Relaxed structures: P63/mmc Tl(0001) on Fm-3m ScS(100)

15 cells of Tl(0001) on 12 of ScS(100), with [11-20] along [001]; the film is strained by +3.1% and −0.8% in the plane and −0.9% along its normal. The learned potential PET-MAD placed the film on the substrate, for up to three pairs of terminations. DFT then relaxed up to 6 Å on each side of the interface, with the rest of the substrate held and the rest of the film rigid, and the same atoms of each slab alone.

The interface (S60Sc60Tl75), relaxed in r2SCAN+rVV10:
195
Lattice="7.3609 7.3609 0 -14.7218 7.3609 0 0 0 38.4" pbc="T T F"
S -1.841 1.835 6.974
S -9.201 5.516 6.974
S -5.521 5.516 6.974
S -1.841 5.516 6.974
S 1.84 5.516 6.974
S -12.882 9.196 6.974
S -9.201 9.196 6.974
S -5.521 9.196 6.974
S -1.841 9.196 6.974
S 1.84 9.196 6.974
S -9.201 12.876 6.974
S -5.521 12.876 6.974
Sc -3.681 3.675 7.28
Sc 0 3.675 7.28
Sc -11.042 7.355 7.28
Sc -7.361 7.355 7.28
Sc -3.681 7.355 7.28
Sc 0 7.355 7.28
Sc 3.68 7.355 7.28
Sc -11.042 11.036 7.28
Sc -7.361 11.036 7.28
Sc -3.681 11.036 7.28
Sc 0 11.036 7.28
Sc -7.361 14.716 7.28
Sc -1.839 1.836 9.659
S -3.682 3.676 9.742
S -0.001 3.676 9.742
Sc -9.2 5.517 9.659
Sc -5.52 5.517 9.659
Sc -1.839 5.517 9.659
Sc 1.841 5.517 9.659
S -11.043 7.356 9.742
S -7.362 7.356 9.742
S -3.682 7.356 9.742
S -0.001 7.356 9.742
S 3.679 7.356 9.742
Sc -12.881 9.197 9.659
Sc -9.2 9.197 9.659
Sc -5.52 9.197 9.659
Sc -1.839 9.197 9.659
Sc 1.841 9.197 9.659
S -11.043 11.037 9.742
S -7.362 11.037 9.742
S -3.682 11.037 9.742
S -0.001 11.037 9.742
Sc -9.2 12.878 9.659
Sc -5.52 12.878 9.659
S -7.362 14.717 9.742
Sc 0 0 12.285
S -1.84 1.84 12.285
S 1.84 1.84 12.285
Sc -7.361 3.68 12.285
Sc -3.681 3.681 12.285
Sc 0 3.681 12.285
Sc 3.681 3.681 12.285
S -9.201 5.521 12.285
S -5.521 5.521 12.285
S -1.84 5.521 12.285
S 1.84 5.521 12.285
S 5.521 5.521 12.285
Sc -11.041 7.361 12.285
Sc -7.361 7.361 12.285
Sc -3.681 7.361 12.285
Sc 0 7.361 12.285
Sc 3.681 7.361 12.285
S -9.201 9.201 12.285
S -5.521 9.201 12.285
S -1.84 9.201 12.285
S 1.84 9.201 12.285
Sc -7.361 11.041 12.285
Sc -3.681 11.041 12.285
S -5.521 12.882 12.285
S -0.003 0.003 14.873
Sc -1.846 1.841 14.913
Sc 1.839 1.848 14.918
S -7.361 3.682 14.879
S -3.683 3.683 14.865
S -0.002 3.684 14.866
S 3.679 3.683 14.882
Sc -9.201 5.521 14.925
Sc -5.523 5.522 14.921
Sc -1.839 5.527 14.915
Sc 1.841 5.528 14.909
Sc 5.515 5.521 14.919
S -11.042 7.363 14.883
S -7.364 7.364 14.884
S -3.682 7.365 14.873
S 0 7.362 14.872
S 3.68 7.363 14.873
Sc -9.2 9.206 14.928
Sc -5.521 9.202 14.928
Sc -1.837 9.203 14.921
Sc 1.837 9.198 14.908
S -7.363 11.044 14.889
S -3.681 11.043 14.888
Sc -5.525 12.883 14.924
Sc -0.006 0.012 17.422
Sc -7.363 3.689 17.429
Sc -3.683 3.686 17.405
Sc -0.008 3.688 17.406
Sc -11.046 7.367 17.444
Sc -7.366 7.361 17.442
Sc -3.68 7.366 17.42
Sc -0.005 7.362 17.413
Sc 3.684 7.367 17.416
Sc -11.043 11.035 17.436
Sc -3.684 11.046 17.45
S 1.826 1.847 17.519
S -1.843 1.856 17.517
S -9.2 5.519 17.525
S -5.513 5.525 17.526
S -1.848 5.519 17.521
S 1.832 5.525 17.525
S 5.514 5.536 17.53
S -9.206 9.208 17.534
S -5.521 9.2 17.532
S -1.834 9.194 17.529
S 1.847 9.202 17.521
Sc -7.358 11.049 17.452
S -5.524 12.893 17.521
Tl -0.16 3.224 20.544
Tl -7.094 5.129 20.488
Tl -10.651 6.309 20.513
Tl -1.117 6.7 20.524
Tl -13.998 7.205 20.521
Tl -4.492 7.507 20.537
Tl 4.706 8.055 20.526
Tl -7.91 8.428 20.54
Tl -11.414 9.628 20.508
Tl -2.314 10.3 20.544
Tl -5.607 11.037 20.476
Tl -3.571 4.111 20.552
Tl 2.348 5.651 20.62
Tl 1.185 9.17 20.595
Tl -8.898 11.874 20.574
Tl 1.331 1.833 23.178
Tl -2.1 2.772 23.191
Tl -5.55 3.864 23.239
Tl -9.055 4.945 23.193
Tl -3.054 6.187 23.217
Tl 6.185 6.728 23.216
Tl -6.465 7.186 23.227
Tl -9.951 8.289 23.206
Tl -0.8 8.823 23.239
Tl -4.161 9.658 23.23
Tl -5.143 13.123 23.179
Tl 3.787 4.306 23.296
Tl 0.311 5.276 23.255
Tl 2.733 7.815 23.271
Tl -7.498 10.6 23.271
Tl -0.151 3.289 25.907
Tl -3.586 4.271 25.907
Tl -7.021 5.252 25.907
Tl 2.303 5.743 25.907
Tl -10.456 6.234 25.907
Tl -1.132 6.724 25.907
Tl -13.891 7.215 25.907
Tl -4.567 7.706 25.907
Tl 4.757 8.196 25.907
Tl -8.002 8.687 25.907
Tl 1.322 9.178 25.907
Tl -11.437 9.669 25.907
Tl -2.113 10.159 25.907
Tl -5.549 11.141 25.907
Tl -8.984 12.122 25.907
Tl 1.255 1.89 28.628
Tl -2.18 2.871 28.628
Tl -5.616 3.852 28.628
Tl 3.708 4.343 28.628
Tl -9.051 4.834 28.628
Tl 0.273 5.325 28.628
Tl -3.162 6.306 28.628
Tl 6.162 6.797 28.628
Tl -6.597 7.288 28.628
Tl 2.727 7.778 28.628
Tl -10.032 8.269 28.628
Tl -0.708 8.76 28.628
Tl -4.143 9.741 28.628
Tl -7.579 10.723 28.628
Tl -5.125 13.176 28.628
Tl -0.155 3.289 31.409
Tl -3.59 4.27 31.409
Tl -7.025 5.252 31.409
Tl 2.299 5.742 31.409
Tl -10.46 6.233 31.409
Tl -1.137 6.724 31.409
Tl -13.896 7.214 31.409
Tl -4.572 7.705 31.409
Tl 4.752 8.196 31.409
Tl -8.007 8.687 31.409
Tl 1.317 9.177 31.409
Tl -11.442 9.668 31.409
Tl -2.118 10.159 31.409
Tl -5.553 11.14 31.409
Tl -8.988 12.122 31.409

The strained slab of P63/mmc Tl(0001) alone (Tl75), relaxed in r2SCAN+rVV10:
75
Lattice="7.3609 7.3609 0 -14.7218 7.3609 0 0 0 25.6" pbc="T T F"
Tl -0.162 3.181 7.409
Tl -3.599 4.162 7.409
Tl -7.031 5.145 7.409
Tl 2.293 5.633 7.409
Tl -10.464 6.128 7.408
Tl -1.143 6.613 7.409
Tl -13.899 7.11 7.408
Tl -4.577 7.599 7.408
Tl 4.745 8.089 7.409
Tl -8.01 8.582 7.408
Tl 1.31 9.067 7.409
Tl -11.444 9.562 7.408
Tl -2.123 10.051 7.408
Tl -5.557 11.036 7.408
Tl -8.991 12.017 7.408
Tl 1.359 1.831 10.147
Tl -2.079 2.81 10.148
Tl -5.516 3.788 10.148
Tl 3.813 4.283 10.148
Tl -8.949 4.771 10.148
Tl 0.376 5.263 10.148
Tl -3.061 6.243 10.148
Tl 6.266 6.738 10.148
Tl -6.495 7.225 10.148
Tl 2.829 7.716 10.148
Tl -9.929 8.207 10.148
Tl -0.608 8.696 10.148
Tl -4.042 9.68 10.147
Tl -7.476 10.662 10.148
Tl -5.023 13.116 10.148
Tl -0.114 3.222 12.802
Tl -3.549 4.203 12.802
Tl -6.984 5.185 12.802
Tl 2.34 5.675 12.802
Tl -10.419 6.166 12.802
Tl -1.095 6.657 12.802
Tl -13.854 7.147 12.802
Tl -4.53 7.638 12.802
Tl 4.794 8.129 12.802
Tl -7.965 8.62 12.802
Tl 1.359 9.11 12.802
Tl -11.4 9.601 12.802
Tl -2.077 10.092 12.802
Tl -5.512 11.073 12.802
Tl -8.947 12.055 12.802
Tl 1.292 1.822 15.523
Tl -2.144 2.803 15.523
Tl -5.579 3.785 15.523
Tl 3.745 4.276 15.523
Tl -9.014 4.766 15.523
Tl 0.31 5.257 15.523
Tl -3.125 6.238 15.523
Tl 6.199 6.729 15.523
Tl -6.56 7.22 15.523
Tl 2.764 7.711 15.523
Tl -9.995 8.201 15.523
Tl -0.671 8.692 15.523
Tl -4.107 9.674 15.523
Tl -7.542 10.655 15.523
Tl -5.088 13.109 15.523
Tl -0.118 3.221 18.305
Tl -3.553 4.202 18.305
Tl -6.988 5.184 18.305
Tl 2.335 5.675 18.305
Tl -10.424 6.165 18.305
Tl -1.1 6.656 18.305
Tl -13.859 7.147 18.305
Tl -4.535 7.638 18.305
Tl 4.789 8.128 18.305
Tl -7.97 8.619 18.305
Tl 1.354 9.11 18.305
Tl -11.405 9.6 18.305
Tl -2.081 10.091 18.305
Tl -5.516 11.073 18.305
Tl -8.951 12.054 18.305
